Relaxed structures from a DFT study of a regular Al-O bond near the interface of amorphous Al2O3 on amorphous InGaZn4O7

They can include metastable forms and reference structures, such as a clean host or a free molecule. Learned potentials proposed many of the starting structures, and made any amorphous part.

A reaction's end (Al52Ga11H2In11O155Zn44), relaxed in r2SCAN:
275
Lattice="11 0 0 0 11 0 0 0 25.5228" pbc="T T T"
O 2.167 0.32 0.002
Zn 3.556 4.391 0.05
Al 3.609 1.351 0.061
Zn 0.541 1.323 0.207
O 5.506 3.88 0.177
O 8.553 7.749 0.178
Al 10.672 4.573 0.358
Zn 2.238 6.968 0.388
Zn 10.508 7.898 0.443
Zn 5.08 8.634 0.394
Ga 6.638 0.499 0.522
O 6.996 9.729 0.59
In 7.555 5.812 0.67
O 3.2 8.84 0.8
Zn 8.614 2.3 1.438
O 2.987 5.596 1.445
O 6.007 7.194 1.439
O 3.947 1.869 1.718
O 10.419 1.551 1.843
O 6.867 1.365 2.13
O 7.755 3.981 2.07
O 10.846 4.466 2.149
O 0.873 7.596 2.088
In 7.746 8.448 2.126
In 5.693 3.191 2.28
Zn 4.457 6.513 2.388
Zn 1.35 5.693 2.587
O 8.699 6.598 2.57
Zn 2.359 8.891 2.643
Zn 10.729 10.888 2.804
O 9.543 9.36 2.952
O 1.676 10.673 3.048
Ga 3.05 0.946 3.068
Zn 0.336 2.767 3.169
O 4.868 4.872 3.328
Zn 10.481 7.674 3.522
In 8.95 4.813 3.639
O 3.8 7.904 3.627
O 6.955 9.582 3.655
O 2.159 2.426 3.818
O 4.407 10.976 3.83
Zn 6.313 0.614 3.856
O 5.475 2.507 4.394
O 1.957 5.456 4.446
Zn 5.267 8.953 4.445
Ga 8.654 10.015 4.601
O 10.204 3.357 4.709
In 3.432 3.835 4.678
O 10.291 0.159 4.793
Zn 5.736 5.758 4.832
O 0.931 8.366 4.832
O 9.965 6.294 5.038
Zn 2.61 7.292 5.077
Zn 1.025 10.312 5.233
O 7.565 5.018 5.267
O 7.678 0.44 5.35
O 6.356 7.386 5.568
Zn 4.324 0.534 5.708
In 0.389 4.812 5.747
O 8.928 8.634 5.792
Zn 9.445 1.586 5.894
Ga 8.131 6.859 5.903
O 4.654 4.668 6.099
O 2.466 0.246 6.176
In 6.461 3.249 6.17
O 5.092 9.766 6.208
In 10.762 7.931 6.585
O 1.862 3.583 6.651
O 3.275 7.733 6.827
Zn 6.672 10.8 6.915
Zn 1.55 1.658 7.01
O 5.429 1.465 7.054
O 8.214 2.483 7.117
Zn 5.36 8.16 7.246
O 0.611 6.159 7.417
O 0.787 9.506 7.411
Zn 2.844 9.605 7.402
O 10.729 1.504 7.568
O 8.764 6.878 7.716
Zn 4.695 5.121 7.982
O 6.264 4.043 8.207
Zn 2.378 6.793 8.222
O 6.797 9.63 8.442
Zn 9.704 2.874 8.515
Ga 2.003 3.834 8.515
O 5.602 6.766 8.531
Zn 4.25 1.17 8.575
Zn 0.076 10.855 8.587
Zn 6.977 2.328 8.754
Zn 7.316 5.624 8.836
O 2.59 2.12 8.88
Zn 10.275 5.707 8.909
O 3.903 10.28 8.902
O 3.133 5.125 9.133
In 8.384 8.496 9.129
O 8.814 4.481 9.33
O 0.419 3.997 9.404
O 9.546 10.141 9.645
O 5.694 1.382 9.938
O 2.42 7.729 9.851
O 8.535 2.052 10.019
Zn 5.762 10.246 10.088
O 10.481 7.128 10.204
O 1.243 10.954 10.168
O 7.543 7.066 10.388
Zn 5.536 7.283 10.39
In 2.901 9.616 10.671
Ga 8.617 0.394 10.792
In 2.144 1.697 10.967
Ga 1.113 7.269 11.027
Ga 8.428 3.668 11.078
Zn 3.485 5.1 11.225
O 6.616 3.906 11.35
Zn 0.426 4.427 11.35
O 4.823 8.862 11.255
Zn 10.838 9.975 11.296
Ga 5.429 2.47 11.387
O 7.235 10.417 11.382
O 3.728 3.183 11.511
Zn 9.007 6.903 11.671
O 3.476 0.319 11.829
O 9.609 4.92 11.834
O 4.95 6.147 11.94
O 10.007 0.588 11.952
O 1.718 5.786 12.039
O 1.207 8.821 12.011
O 0.812 2.734 12.187
O 9.385 8.609 12.519
Zn 6.482 5.31 12.768
O 8.463 2.585 12.857
Zn 4.723 7.843 12.981
Zn 7.688 9.496 13.005
O 5.651 1.622 13.128
Ga 10.239 2.063 13.108
Al 4.13 0.54 13.422
H 9.702 10.663 13.541
O 7.999 6.246 13.614
Zn 10.989 8.577 13.62
Zn 9.666 5.316 13.787
O 2.998 7.551 13.865
Zn 4.333 3.275 14.048
Al 2.006 6.082 14.003
Ga 7.132 2.416 14.111
O 6.326 8.313 14.104
Zn 1.614 2.692 14.157
O 2.753 4.451 14.217
O 0.216 6.685 14.215
H 9.53 10.28 14.159
O 3.228 1.674 14.318
O 6.207 4.074 14.331
O 4.215 9.988 14.333
O 0.209 1.279 14.414
O 10.504 3.749 14.377
O 7.214 10.594 14.644
O 1.189 9.618 14.817
Al 2.826 8.938 14.932
Al 7.571 7.323 14.975
Al 5.762 9.76 15.27
Al 0.363 0.02 15.557
O 7.778 1.88 15.781
O 9.028 7.92 15.811
Al 8.097 0.173 16.029
O 4.365 5.724 16.011
O 1.825 6.021 15.967
Al 0.199 6.73 16.045
Al 10.752 3.795 16.096
Al 2.974 4.464 16.13
Al 5.904 4.782 16.055
O 1.494 3.287 16.239
O 4.598 3.271 16.155
O 9.731 10.519 16.153
O 6.867 6.371 16.255
O 5.305 0.167 16.561
O 10.087 5.45 16.566
O 3.163 8.435 16.581
O 6.291 8.882 16.718
O 1.021 0.538 17.016
O 7.39 4.156 16.982
Al 9.731 8.979 17.01
Al 4.84 1.801 17.102
O 0.324 8.191 17.087
O 9.855 2.88 17.232
Al 3.518 6.508 17.415
Al 1.642 2.027 17.509
Al 7.961 2.547 17.529
Al 8.523 5.394 17.526
Al 6.416 7.463 17.823
Al 1.92 8.67 17.836
O 7.683 10.986 17.766
O 3.06 4.745 17.922
O 3.301 1.576 17.961
Al 6.032 10.237 17.993
O 6.165 2.337 18.213
O 5.027 6.547 18.449
O 7.785 6.616 18.591
O 2.429 7.215 18.635
O 9.455 9.411 18.71
O 1.093 2.948 18.912
O 2.206 10.047 18.858
O 8.792 1.89 19.077
Al 10.199 3.075 19.09
O 9.162 4.575 19.079
O 5.971 8.818 19.106
Al 8.911 0.126 19.248
O 5.062 0.129 19.342
Al 3.307 0.366 19.26
Al 2.504 4.192 19.477
Al 5.734 3.096 19.727
O 3.935 3.118 20.11
O 6.454 4.688 20.065
O 1.133 5.297 20.074
Al 5.19 5.928 20.097
Al 10 8.491 20.093
Al 8.189 5.615 20.16
O 0.727 8.409 20.165
O 10.664 0.248 20.276
Al 2.022 6.966 20.345
Al 1.173 10.147 20.438
O 9.355 6.971 20.494
O 3.563 5.586 20.647
Al 5.029 8.643 20.595
O 7.741 10.812 20.58
O 2.432 0.435 20.807
Al 6.086 0.342 20.868
O 10.526 3.03 20.935
O 3.3 8.34 20.999
O 5.891 2.066 21.156
O 5.845 7.155 21.21
Al 0.564 4.362 21.427
Al 10.731 1.432 21.674
O 9.509 9.181 21.666
O 5.29 9.986 21.683
Al 4.24 2.633 21.854
O 8.355 5.537 22.04
O 2.18 3.757 22.055
O 1.822 6.638 22.155
Al 9.018 7.284 22.212
Al 8.395 10.485 22.245
O 0.945 10.063 22.378
O 9.225 1.131 22.537
Al 3.274 5.335 22.52
Al 2.339 0.32 22.599
O 3.95 1.15 22.787
O 4.704 4.083 22.823
Al 2.961 8.07 22.77
O 1.051 1.615 22.949
O 6.829 0.319 23.027
O 10.778 4.803 22.972
O 7.622 7.931 23.023
Al 5.962 7.214 23.102
O 4.198 6.826 23.18
O 10.426 7.487 23.299
O 7.541 3.372 23.412
Al 8.947 4.569 23.352
Al 10.607 9.306 23.39
Al 5.061 10.568 23.407
O 3.248 9.847 23.509
Al 7.893 1.655 23.572
Al 0.811 6.35 23.675
Al 1.631 3.26 23.785
O 8.956 9.947 23.913
Al 6.028 4.211 24.01
O 2.266 5.086 24.101
O 5.744 8.864 24.111
O 6.522 5.874 24.225
O 1.927 7.863 24.247
Al 7.69 8.888 24.567
O 3.01 2.735 24.77
Al 2.113 9.569 25.031
O 5.038 0.413 25.105
O 0.383 3.154 25.12
O 9.065 4.728 25.135
O 0.288 9.54 25.105
O 8.017 1.473 25.297
O 0.333 6.139 25.442

A reaction's end (Al52Ga11H2In11O155Zn44), relaxed in r2SCAN:
275
Lattice="11 0 0 0 11 0 0 0 25.5228" pbc="T T T"
O 2.179 0.334 0.01
Zn 3.577 4.411 0.033
Al 3.618 1.368 0.051
Zn 0.555 1.343 0.184
O 5.522 3.894 0.168
O 8.563 7.763 0.184
Al 10.693 4.593 0.35
Zn 2.259 6.974 0.365
Zn 10.523 7.914 0.43
Zn 5.089 8.644 0.389
Ga 6.639 0.51 0.517
O 6.998 9.739 0.596
In 7.564 5.821 0.663
O 3.208 8.854 0.79
Zn 8.62 2.306 1.429
O 2.997 5.609 1.436
O 6.01 7.202 1.437
O 3.955 1.875 1.713
O 10.428 1.558 1.825
O 6.873 1.363 2.132
O 7.763 3.985 2.063
O 10.861 4.474 2.141
O 0.875 7.604 2.101
In 7.748 8.45 2.126
In 5.707 3.195 2.271
Zn 4.465 6.517 2.389
Zn 1.363 5.703 2.581
O 8.692 6.596 2.575
Zn 2.372 8.889 2.621
Zn 10.708 10.891 2.772
O 9.545 9.355 2.954
O 1.671 10.67 3.048
Ga 3.055 0.947 3.054
Zn 0.334 2.773 3.16
O 4.865 4.87 3.323
Zn 10.481 7.668 3.53
In 8.944 4.811 3.643
O 3.797 7.905 3.629
O 6.956 9.584 3.656
O 2.155 2.415 3.815
O 4.394 10.979 3.844
Zn 6.303 0.621 3.866
O 5.502 2.512 4.378
O 1.959 5.451 4.447
Zn 5.287 8.923 4.449
Ga 8.653 10.008 4.603
O 10.198 3.349 4.703
In 3.433 3.824 4.664
O 10.289 0.157 4.781
Zn 5.742 5.724 4.836
O 0.92 8.367 4.865
O 9.961 6.29 5.041
Zn 2.605 7.293 5.078
Zn 1.048 10.317 5.126
O 7.568 4.997 5.283
O 7.678 0.429 5.364
O 6.347 7.361 5.566
Zn 4.28 0.457 5.734
In 0.385 4.801 5.74
O 8.918 8.626 5.796
Zn 9.434 1.559 5.91
Ga 8.124 6.849 5.912
O 4.646 4.638 6.1
O 2.42 0.175 6.202
In 6.453 3.214 6.18
O 5.114 9.733 6.209
In 10.748 7.928 6.608
O 1.833 3.543 6.65
O 3.251 7.722 6.838
Zn 6.674 10.772 6.926
O 5.401 1.43 7.036
Zn 1.519 1.614 7.011
O 8.203 2.448 7.149
Zn 5.328 8.129 7.248
O 0.587 6.127 7.423
Zn 2.754 9.562 7.471
O 10.706 1.455 7.59
O 0.748 9.421 7.573
O 8.744 6.865 7.731
Zn 4.68 5.085 7.983
O 6.253 4.012 8.212
Zn 2.357 6.759 8.223
Zn 9.705 2.837 8.54
Ga 1.987 3.796 8.51
O 5.567 6.737 8.532
O 6.784 9.606 8.463
Zn 4.241 1.147 8.567
Zn 0.032 10.833 8.656
Zn 6.989 2.307 8.781
Zn 7.296 5.598 8.835
O 2.563 2.074 8.867
Zn 10.252 5.672 8.901
O 3.842 10.269 8.941
O 3.114 5.088 9.126
In 8.366 8.469 9.178
O 8.796 4.444 9.342
O 0.412 3.95 9.422
O 9.499 10.132 9.726
O 5.673 1.386 9.932
O 2.395 7.689 9.856
O 8.569 2.012 10.074
Zn 5.707 10.217 10.081
O 10.428 7.069 10.224
O 1.157 10.954 10.272
O 7.501 7.006 10.387
Zn 5.498 7.248 10.393
In 2.837 9.574 10.716
Ga 8.571 0.368 10.878
In 2.159 1.671 10.959
Ga 1.072 7.229 11.018
Ga 8.41 3.639 11.088
Zn 3.474 5.088 11.223
O 4.78 8.825 11.255
Ga 5.401 2.461 11.392
O 6.596 3.889 11.351
Zn 0.443 4.368 11.356
Zn 10.753 9.907 11.38
O 7.128 10.452 11.404
O 3.689 3.159 11.471
Zn 8.947 6.798 11.685
O 3.439 0.272 11.873
O 9.629 4.839 11.858
O 1.715 5.754 12.029
O 4.926 6.133 11.974
O 1.156 8.759 12.02
O 9.842 0.419 12.218
O 0.757 2.635 12.22
O 9.248 8.578 12.419
Zn 6.444 5.27 12.793
O 8.434 2.589 12.874
Zn 4.726 7.853 12.993
Zn 7.672 9.529 12.996
O 5.624 1.625 13.136
Ga 10.182 1.994 13.149
Al 4.142 0.525 13.443
O 8.02 6.146 13.61
Zn 10.729 8.439 13.61
H 0.669 0.3 13.657
Zn 9.663 5.13 13.808
O 2.974 7.616 13.909
Al 1.98 6.119 13.993
Ga 7.108 2.386 14.131
Zn 1.64 2.78 14.113
O 0.131 6.572 14.115
O 6.381 8.297 14.117
Zn 4.332 3.256 14.152
O 2.749 4.471 14.202
O 0.404 0.948 14.33
O 3.187 1.659 14.3
O 4.348 9.977 14.34
O 10.495 3.483 14.431
O 6.203 4.051 14.36
H 0.259 9.639 14.372
O 7.287 10.646 14.601
Al 7.602 7.248 14.957
Al 3.107 8.891 15.121
Al 5.898 9.753 15.279
O 7.834 1.89 15.769
O 9.13 7.748 15.764
Al 0.451 10.861 15.822
O 1.733 6.043 15.879
O 1.876 9.819 15.943
Al 8.17 0.178 16.012
O 4.338 5.674 16.021
Al 0.074 6.735 15.969
Al 2.899 4.552 16.142
Al 5.888 4.761 16.093
O 9.725 10.386 16.086
O 4.611 3.228 16.181
O 1.497 3.299 16.241
Al 10.745 3.73 16.151
O 6.783 6.381 16.216
O 10.067 5.37 16.497
O 5.359 0.131 16.572
O 3.609 8.229 16.666
O 6.614 8.947 16.719
O 7.368 4.145 17.043
Al 9.693 8.879 17.011
Al 4.835 1.761 17.118
O 0.296 8.122 17.085
O 0.567 0.865 17.179
O 9.772 2.944 17.306
Al 3.63 6.54 17.484
Al 1.63 2.099 17.584
Al 7.931 2.49 17.571
Al 8.597 5.29 17.579
Al 2.028 8.746 17.57
O 7.747 0.139 17.766
Al 6.479 7.455 17.786
O 3.263 1.507 17.916
O 3.03 4.801 17.928
Al 6.135 10.26 18.002
O 6.145 2.316 18.23
O 5.127 6.498 18.472
O 7.861 6.605 18.529
O 2.435 7.31 18.583
O 9.428 9.425 18.692
O 2.164 10.05 18.769
O 1.11 3.044 18.961
Al 10.196 3.087 19.146
O 5.979 8.81 19.055
Al 3.315 0.304 19.221
O 8.771 1.946 19.177
O 9.232 4.617 19.156
O 5.079 0.117 19.328
Al 8.959 0.176 19.264
Al 2.528 4.273 19.51
Al 5.757 3.115 19.731
O 3.957 3.147 20.087
O 6.504 4.695 20.091
O 1.14 5.371 20.084
Al 5.235 5.927 20.127
Al 9.986 8.532 20.092
Al 8.207 5.648 20.175
O 0.703 8.434 20.217
O 10.666 0.27 20.267
Al 1.993 7.057 20.289
Al 1.172 10.156 20.38
O 9.312 7.031 20.501
O 3.593 5.601 20.631
Al 5.047 8.658 20.565
O 7.749 10.818 20.568
O 2.448 0.409 20.767
Al 6.096 0.36 20.864
O 10.548 3.044 20.976
O 3.315 8.375 20.971
O 5.898 2.08 21.154
O 5.876 7.182 21.207
Al 0.579 4.398 21.415
Al 10.748 1.436 21.69
O 9.513 9.216 21.678
O 5.312 9.991 21.671
Al 4.245 2.657 21.836
O 2.201 3.788 22.033
O 8.382 5.566 22.056
O 1.847 6.677 22.136
Al 9.027 7.315 22.225
Al 8.391 10.504 22.246
O 0.938 10.111 22.373
O 9.235 1.143 22.541
Al 3.286 5.37 22.498
Al 2.349 0.329 22.565
Al 2.973 8.093 22.744
O 3.955 1.165 22.756
O 4.719 4.106 22.809
O 1.083 1.639 22.938
O 6.833 0.342 23.016
O 10.807 4.835 22.97
O 7.633 7.955 23.036
Al 5.974 7.244 23.102
O 4.214 6.856 23.16
Al 8.977 4.584 23.349
O 10.44 7.518 23.301
O 7.56 3.394 23.407
Al 10.611 9.341 23.381
Al 5.068 10.583 23.392
O 3.256 9.868 23.491
Al 7.899 1.676 23.566
Al 0.83 6.382 23.657
Al 1.651 3.286 23.767
O 8.958 9.973 23.923
Al 6.042 4.231 23.997
O 2.289 5.111 24.087
O 5.75 8.888 24.109
O 6.523 5.897 24.225
O 1.945 7.887 24.235
Al 7.7 8.909 24.576
O 3.026 2.754 24.759
Al 2.123 9.588 25.017
O 5.045 0.433 25.09
O 0.401 3.174 25.104
O 9.084 4.745 25.133
O 0.298 9.56 25.102
O 8.014 1.489 25.291
O 0.355 6.159 25.434

A reaction's end (Al52Ga11H2In11O155Zn44), relaxed in r2SCAN:
275
Lattice="11 0 0 0 11 0 0 0 25.5228" pbc="T T T"
Al 3.612 1.35 0.055
Zn 3.556 4.391 0.051
Zn 0.547 1.328 0.212
O 5.509 3.89 0.176
O 8.553 7.748 0.175
Al 10.673 4.576 0.356
Zn 2.237 6.966 0.386
Zn 10.508 7.901 0.447
Zn 5.08 8.632 0.387
Ga 6.637 0.497 0.518
O 6.995 9.726 0.585
In 7.554 5.811 0.67
O 3.199 8.839 0.795
Zn 8.613 2.3 1.432
O 2.985 5.597 1.446
O 6.005 7.194 1.435
O 3.948 1.87 1.712
O 10.419 1.553 1.842
O 6.869 1.363 2.124
O 7.757 3.981 2.07
O 10.846 4.468 2.147
O 0.869 7.598 2.094
In 7.745 8.449 2.125
In 5.696 3.193 2.281
Zn 4.456 6.514 2.389
Zn 1.348 5.695 2.591
O 8.692 6.598 2.57
Zn 2.359 8.894 2.638
Zn 10.725 10.891 2.806
O 9.541 9.362 2.955
O 1.673 10.675 3.042
Ga 3.048 0.948 3.062
Zn 0.334 2.772 3.173
O 4.867 4.875 3.332
Zn 10.481 7.679 3.534
In 8.947 4.815 3.644
O 3.795 7.905 3.626
O 6.953 9.582 3.657
O 2.161 2.43 3.813
O 4.407 10.978 3.822
Zn 6.314 0.618 3.854
O 5.489 2.51 4.388
Zn 5.265 8.951 4.446
O 1.951 5.456 4.452
Ga 8.65 10.016 4.605
O 10.204 3.36 4.714
In 3.43 3.838 4.679
O 10.287 0.162 4.797
Zn 5.74 5.751 4.84
O 0.927 8.368 4.847
O 9.961 6.297 5.044
Zn 2.608 7.292 5.078
Zn 1.018 10.314 5.235
O 7.567 5.014 5.277
O 7.674 0.441 5.356
O 6.358 7.384 5.572
Zn 4.316 0.536 5.696
In 0.384 4.815 5.76
O 8.929 8.636 5.795
Zn 9.45 1.577 5.915
Ga 8.133 6.861 5.914
O 4.654 4.659 6.104
O 2.46 0.247 6.167
In 6.466 3.238 6.179
O 5.074 9.762 6.207
In 10.759 7.939 6.605
O 1.854 3.581 6.664
O 3.28 7.722 6.828
Zn 6.658 10.803 6.916
O 5.416 1.465 7.033
Zn 1.554 1.651 7.024
O 8.228 2.477 7.141
Zn 5.375 8.16 7.253
O 0.594 6.16 7.434
O 0.791 9.51 7.431
Zn 2.858 9.603 7.378
O 10.738 1.49 7.591
O 8.758 6.893 7.733
Zn 4.704 5.119 7.985
O 6.277 4.045 8.206
Zn 2.372 6.787 8.218
O 6.781 9.619 8.433
Zn 9.742 2.873 8.546
Ga 2.004 3.831 8.527
O 5.615 6.761 8.538
Zn 4.27 1.185 8.576
Zn 0.081 10.845 8.627
Zn 7.037 2.359 8.782
Zn 7.326 5.631 8.842
O 2.595 2.115 8.892
Zn 10.269 5.724 8.948
O 3.887 10.293 8.892
O 3.139 5.125 9.13
In 8.373 8.512 9.158
O 8.816 4.476 9.338
O 0.424 4.006 9.422
O 9.546 10.151 9.689
O 2.374 7.724 9.843
O 5.738 1.405 9.914
O 8.601 2.052 10.077
Zn 5.72 10.242 10.083
O 10.442 7.161 10.237
O 1.206 10.963 10.238
O 7.548 7.077 10.422
Zn 5.544 7.273 10.398
In 2.88 9.606 10.648
Ga 8.586 0.382 10.826
In 2.182 1.693 10.987
Ga 1.089 7.258 11.042
Ga 8.443 3.693 11.101
Zn 3.479 5.118 11.216
O 4.784 8.835 11.239
O 6.62 3.912 11.337
O 7.206 10.359 11.347
Ga 5.43 2.474 11.371
Zn 0.428 4.392 11.385
Zn 10.801 9.978 11.386
O 3.73 3.2 11.508
O 3.637 0.337 11.712
Zn 8.994 6.956 11.734
O 9.625 4.952 11.835
O 4.946 6.144 11.948
O 1.712 5.773 12.044
O 1.204 8.797 12.032
O 9.802 0.426 12.194
O 0.74 2.654 12.169
O 9.412 8.655 12.645
H 1.618 10.878 12.701
Zn 6.479 5.307 12.763
O 8.464 2.659 12.883
Zn 4.732 7.85 12.978
Zn 7.751 9.584 13.027
H 1.246 0.344 13.138
O 5.662 1.638 13.118
Ga 10.183 1.993 13.137
Al 4.154 0.542 13.368
O 8.003 6.242 13.603
Zn 0.024 8.592 13.688
Zn 9.674 5.306 13.789
O 3.007 7.549 13.881
Zn 4.307 3.275 14.025
Al 2.007 6.084 14.023
Ga 7.118 2.437 14.111
O 6.334 8.33 14.1
O 3.181 1.676 14.197
Zn 1.563 2.72 14.151
O 2.725 4.443 14.226
O 0.226 6.683 14.232
O 6.183 4.082 14.327
O 4.217 10.004 14.318
O 10.548 3.763 14.382
O 0.139 1.297 14.506
O 7.205 10.641 14.603
Al 2.851 8.937 14.948
O 1.215 9.623 14.882
Al 7.564 7.317 14.966
Al 5.778 9.767 15.248
Al 0.339 0.003 15.6
O 7.791 1.894 15.764
O 9.036 7.821 15.842
Al 8.113 0.184 15.982
Al 5.892 4.782 16.046
O 4.342 5.693 16.01
O 1.826 6.017 15.994
O 9.693 10.414 15.979
O 4.571 3.238 16.13
Al 10.751 3.77 16.107
Al 2.964 4.433 16.141
Al 0.188 6.713 16.06
O 6.809 6.38 16.227
O 1.491 3.254 16.257
O 5.312 0.164 16.55
O 10.103 5.418 16.59
O 3.183 8.427 16.593
O 6.354 8.906 16.698
O 7.389 4.16 16.975
Al 9.714 8.952 16.982
O 0.891 0.533 17.101
Al 4.825 1.788 17.098
O 0.319 8.185 17.088
O 9.841 2.867 17.245
Al 3.498 6.49 17.406
Al 1.606 2.004 17.54
Al 7.949 2.537 17.525
Al 8.54 5.377 17.536
O 7.717 0.025 17.73
Al 6.408 7.46 17.792
Al 1.918 8.656 17.834
O 3.276 1.538 17.94
O 3.062 4.722 17.932
Al 6.063 10.249 17.977
O 6.15 2.343 18.197
O 5.013 6.556 18.436
O 7.773 6.608 18.567
O 2.414 7.198 18.631
O 9.46 9.43 18.678
O 1.081 2.947 18.932
O 2.215 10.034 18.851
O 8.769 1.907 19.1
Al 10.184 3.078 19.106
O 9.16 4.581 19.093
O 5.968 8.823 19.079
Al 8.925 0.144 19.243
O 5.078 0.138 19.328
Al 3.318 0.349 19.256
Al 2.498 4.188 19.49
Al 5.729 3.096 19.718
O 3.93 3.102 20.108
O 6.444 4.691 20.055
O 1.123 5.298 20.077
Al 5.18 5.931 20.08
Al 9.991 8.505 20.071
Al 8.172 5.625 20.154
O 0.718 8.411 20.155
O 10.664 0.254 20.269
Al 2.012 6.964 20.341
Al 1.172 10.145 20.429
O 9.327 6.992 20.474
O 3.559 5.576 20.641
Al 5.03 8.643 20.574
O 7.745 10.806 20.564
O 2.436 0.427 20.798
Al 6.094 0.343 20.863
O 10.515 3.033 20.948
O 3.3 8.336 20.988
O 5.899 2.068 21.148
O 5.846 7.155 21.192
Al 0.556 4.364 21.43
Al 10.732 1.432 21.675
O 9.512 9.187 21.654
O 5.29 9.984 21.668
Al 4.251 2.628 21.85
O 8.359 5.544 22.031
O 2.173 3.761 22.051
O 1.822 6.64 22.151
Al 9.019 7.293 22.198
Al 8.395 10.483 22.236
O 0.944 10.065 22.37
O 9.224 1.127 22.532
Al 3.273 5.332 22.515
Al 2.341 0.318 22.591
O 3.954 1.145 22.778
O 4.704 4.08 22.819
Al 2.964 8.068 22.761
O 1.056 1.615 22.944
O 6.828 0.32 23.01
O 10.775 4.811 22.974
O 7.622 7.937 23.011
Al 5.964 7.215 23.088
O 4.201 6.824 23.168
Al 8.943 4.578 23.348
O 10.427 7.49 23.287
O 7.54 3.375 23.406
Al 10.607 9.308 23.384
Al 5.061 10.564 23.396
O 3.249 9.845 23.5
Al 7.891 1.657 23.563
Al 0.81 6.354 23.671
Al 1.635 3.261 23.782
O 8.955 9.945 23.905
Al 6.028 4.214 24.006
O 2.268 5.087 24.099
O 5.744 8.864 24.102
O 6.527 5.877 24.214
O 1.931 7.862 24.241
Al 7.691 8.886 24.562
O 3.015 2.735 24.764
Al 2.113 9.568 25.025
O 5.04 0.412 25.095
O 0.387 3.156 25.118
O 9.064 4.728 25.133
O 0.289 9.537 25.099
O 8.014 1.472 25.288
O 0.332 6.143 25.439
O 2.168 0.319 25.518
